Relaxed surfaces of GaAl3O6 (P-1)

Miller indices refer to the conventional cell with roughly a = 5.7 Å, b = 5.9 Å, c = 6.2 Å, alpha = 76.2°, beta = 76.3°, gamma = 90.0°. A slab's termination, or an adsorbate's site, needn't be the most stable one. Unless it was free, the lattice is the bulk crystal's, which may come from another functional.

A (001) slab (18 Al, 6 Ga and 36 O atoms), relaxed in r2SCAN with the first 26 atoms held:
60
Lattice="5.6699 0 0 0.0012 5.8635 0 0 0 29.5465" pbc="T T F"
O 1.276 2.931 10.918
O 4.454 2.944 11.031
O 4.412 5.848 10.994
O 5.578 1.45 12.743
O 5.621 4.41 12.78
O 3.085 1.463 12.856
Al 4.245 2.932 12.939
O 3.063 4.395 12.928
Al 4.248 5.857 12.933
Ga 1.487 1.461 13.728
Al 1.489 4.396 13.722
O 4.373 0.048 14.791
O 4.379 2.88 14.793
O 1.436 2.979 14.754
O 1.443 5.811 14.756
Al 4.326 1.462 15.825
Ga 4.328 4.397 15.818
Al 1.568 0.001 16.613
O 2.752 1.463 16.619
Al 1.57 2.927 16.608
O 2.73 4.396 16.691
O 0.195 1.449 16.766
O 0.238 4.408 16.804
O 1.362 2.915 18.515
O 1.403 0.011 18.553
O 4.539 2.928 18.628
O 1.675 5.863 7
O 4.071 5.862 6.974
O 1.64 2.929 7.079
O 4.106 2.93 7.054
Al 2.877 1.467 7.275
Al 2.877 4.394 7.274
Al 0.033 2.93 7.886
Ga 0.031 5.861 7.857
O 0.013 1.507 8.936
O 0.016 4.353 8.934
O 2.906 1.41 9.084
O 2.903 4.451 9.08
Ga 2.874 2.931 10.083
Al 2.86 5.861 10.105
Al 0.114 1.461 10.813
Al 0.112 4.4 10.817
O 1.283 5.861 10.868
Al 0.034 1.458 18.73
Al 0.032 4.398 18.733
O 4.533 5.862 18.679
Al 2.957 5.861 19.441
Ga 2.942 2.927 19.464
O 2.913 1.407 20.466
O 2.909 4.449 20.463
O 0.13 1.505 20.612
O 0.132 4.352 20.61
Al 0.113 2.928 21.661
Ga 0.115 5.861 21.69
Al 2.938 1.465 22.273
Al 2.939 4.392 22.272
O 1.709 2.929 22.492
O 4.175 2.929 22.468
O 4.142 5.859 22.546
O 1.746 5.86 22.572
